Relaxed surfaces of Cu2O (Pn-3m)

Miller indices refer to the conventional cell with roughly a = 4.3 Å. A slab's termination, or an adsorbate's site, needn't be the most stable one. Unless it was free, the lattice is the bulk crystal's, which may come from another functional.

A (111) slab with CO added as an adsorbate (1 C, 16 Cu and 9 O atoms), relaxed in r2SCAN with the first 12 atoms held:
26
Lattice="6.0045 0 0 3.0023 5.2001 0 0 0 22.7197" pbc="T T F"
O 6.039 0.811 5.868
Cu 4.527 1.541 6.53
Cu 1.514 1.631 6.472
Cu 3.142 4.347 6.561
O 3.037 2.54 6.969
Cu 5.827 4.951 7.085
O 6.026 3.559 8.362
Cu 3.025 1.991 8.766
Cu 6.007 1.823 9.001
Cu 4.507 4.352 9.132
Cu 7.519 4.402 9.076
O 6.014 0.102 9.708
O 3.003 1.711 10.616
Cu 1.521 2.586 11.323
Cu 4.491 2.59 11.314
Cu 6.009 5.194 11.331
Cu 5.994 0.034 11.532
O 6.01 3.448 11.984
O 2.99 5.18 13.366
Cu 1.551 0.873 13.754
Cu 4.44 0.89 13.757
Cu 3.007 3.38 13.751
Cu 5.862 3.431 13.83
O 2.99 1.714 14.436
C 5.887 3.434 15.605
O 5.878 3.434 16.738

A (111) slab with CO added as an adsorbate (1 C, 16 Cu and 9 O atoms), relaxed in HSE06+D4 with the first 12 atoms held:
26
Lattice="6.0045 0 0 3.0023 5.2001 0 0 0 22.7197" pbc="T T F"
O 6.039 0.811 5.868
Cu 4.527 1.541 6.53
Cu 1.514 1.631 6.472
Cu 3.142 4.347 6.561
O 3.037 2.54 6.969
Cu 5.827 4.951 7.085
O 6.026 3.559 8.362
Cu 3.025 1.991 8.766
Cu 6.007 1.823 9.001
Cu 4.507 4.352 9.132
Cu 7.519 4.402 9.076
O 6.014 0.102 9.708
O 3 1.715 10.616
Cu 1.513 2.588 11.308
Cu 4.486 2.587 11.313
Cu 6.003 5.199 11.322
Cu 5.993 0.031 11.532
O 6.003 3.451 11.968
O 8.982 5.176 13.367
Cu 1.517 0.867 13.825
Cu 4.436 0.867 13.821
Cu 2.977 3.395 13.819
Cu 5.974 3.442 13.819
O 2.977 1.71 14.458
C 5.943 3.435 15.621
O 5.912 3.431 16.745

A (111) slab (40 Cu and 20 O atoms), relaxed in r2SCAN:
60
Lattice="6.0045 0 0 0 10.4001 0 0 0 25.171" pbc="T T F"
O 0.373 0.295 7.112
O 2.657 5.495 7.112
Cu 1.2 4.612 7.711
Cu 1.83 9.812 7.711
Cu 0.068 1.952 7.769
Cu 4.044 4.524 7.77
Cu 2.962 7.152 7.769
Cu 4.991 9.724 7.77
Cu 2.421 2.566 8.059
Cu 0.609 7.766 8.059
O 5.66 3.708 8.204
O 3.374 8.908 8.204
O 3.218 1.729 9.569
O 5.817 6.929 9.569
Cu 5.848 3.587 10.066
Cu 3.187 8.787 10.066
Cu 1.741 0.845 10.209
Cu 4.727 0.889 10.153
Cu 1.289 6.045 10.209
Cu 4.308 6.089 10.153
Cu 3.059 3.419 10.326
Cu 5.976 8.619 10.326
O 2.826 5.198 10.768
O 0.204 10.398 10.768
O 0.009 3.463 11.914
O 3.021 8.663 11.914
Cu 1.515 2.594 12.592
Cu 4.517 2.594 12.592
Cu 2.861 5.194 12.592
Cu 5.989 5.194 12.592
Cu 1.515 7.794 12.592
Cu 4.517 7.794 12.592
Cu 0.169 10.395 12.592
Cu 3.045 10.395 12.592
O 3.021 1.726 13.269
O 0.009 6.926 13.269
O 2.826 5.191 14.415
O 0.204 10.391 14.415
Cu 5.976 1.77 14.857
Cu 3.059 6.97 14.857
Cu 1.289 4.344 14.974
Cu 4.308 4.3 15.03
Cu 1.741 9.544 14.974
Cu 4.727 9.5 15.03
Cu 3.187 1.602 15.118
Cu 5.848 6.802 15.118
O 5.817 3.46 15.614
O 3.218 8.66 15.614
O 3.374 1.481 16.979
O 5.66 6.681 16.979
Cu 0.609 2.622 17.124
Cu 2.421 7.823 17.124
Cu 4.991 0.665 17.413
Cu 2.962 3.236 17.415
Cu 4.044 5.865 17.413
Cu 0.068 8.437 17.415
Cu 1.83 0.577 17.472
Cu 1.2 5.777 17.472
O 2.657 4.894 18.071
O 0.373 10.094 18.071
